Relaxed point defects in SnNbO4 (C2/c)

Each is one defect in a periodic cell, named by the atoms that it adds and removes. Nearby atoms may have rearranged, and its site needn't be the most stable one. Unless it was free, the lattice is the bulk crystal's, which may come from another functional.

One O vacancy (Nb16O63Sn16), relaxed in r2SCAN:
95
Lattice="-0.3028 0 10.5155 9.3639 0 15.6586 0 11.8773 0" pbc="T T T"
Sn 0.031 1.795 1.226
O 1.37 5.584 2.583
O 1.03 2.238 3.232
O 1.132 11.174 3.168
O 1.219 8.344 3.31
Sn -0.04 4.268 3.802
Nb 2.194 1.101 4.127
O 1.323 6.301 5.234
O 0.964 9.76 5.702
O 1.11 0.719 5.785
O 1.13 3.553 5.978
Nb 2.377 4.88 6.421
Nb 2.127 10.8 6.671
O 3.472 9.547 7.196
O 3.609 3.863 7.385
O 3.391 6.679 7.377
O 3.21 0.474 7.753
O 1.214 5.618 7.825
O 1.09 11.156 8.347
O 0.758 2.122 8.395
O 1.049 8.336 8.604
Nb 2.294 7.009 9.048
Nb 2.16 1.119 9.126
Sn 4.663 3.924 9.149
Sn 4.673 10.18 9.103
Sn -0.224 4.436 9.298
O 3.344 2.424 9.693
O 3.333 5.241 9.99
O 3.496 8.033 10.045
O 6.057 0.343 10.475
O 1.144 6.293 10.453
O 2.492 0.025 10.683
O 5.711 3.849 10.903
O 5.859 6.648 10.927
O 0.746 9.859 10.997
O 1.029 3.675 11.117
O 5.887 9.457 11.083
Nb 2.278 4.904 11.669
Sn 4.574 7.968 11.79
Sn 4.543 1.481 11.893
Nb 6.898 4.895 11.887
Nb 1.937 10.746 12.103
O 3.295 9.544 12.368
O 3.228 6.693 12.643
O 3.413 3.801 12.684
O 5.899 11.514 12.999
O 2.995 0.365 13.211
O 5.648 8.037 13.527
O 5.832 5.199 13.582
O 5.654 2.28 13.722
Nb 7.043 1.025 14.243
Nb 2.142 6.999 14.329
Sn 4.494 3.903 14.413
Nb 6.832 7.008 14.52
Sn 4.54 10.462 14.541
O 8.102 8.311 15.012
O 8.038 2.209 15.177
O 3.217 2.355 15.155
O 3.147 5.193 15.25
O 8.082 11.208 15.223
O 3.345 8.018 15.314
O 5.827 0.235 15.638
O 7.954 5.628 15.77
O 2.974 11.53 15.797
O 5.595 3.829 16.146
O 5.765 6.662 16.208
O 5.711 9.492 16.382
Nb 6.97 10.808 16.94
Sn 4.486 1.566 16.961
Sn 9.312 7.342 16.963
Sn 4.43 7.956 17.044
Nb 6.799 4.857 17.149
O 8.081 3.573 17.618
O 7.785 0.694 17.842
O 8.176 9.758 17.872
O 7.799 6.31 18.34
O 5.777 11.34 18.407
O 5.688 5.233 18.825
O 5.433 8.178 18.859
O 5.639 2.366 19.054
Nb 6.857 1.028 19.557
Sn 9.209 9.797 19.644
Nb 6.67 6.974 19.776
O 7.935 8.275 20.244
O 8.095 2.057 20.498
O 7.896 11.11 20.479
O 7.757 5.693 21.038
Nb 6.789 10.807 22.141
Sn 9.141 7.27 22.222
Sn 9.133 2.054 22.257
O 7.847 3.583 22.853
O 7.801 0.735 23.104
O 7.997 9.82 23.163
O 7.667 6.287 23.636
Sn 9.091 9.852 24.871
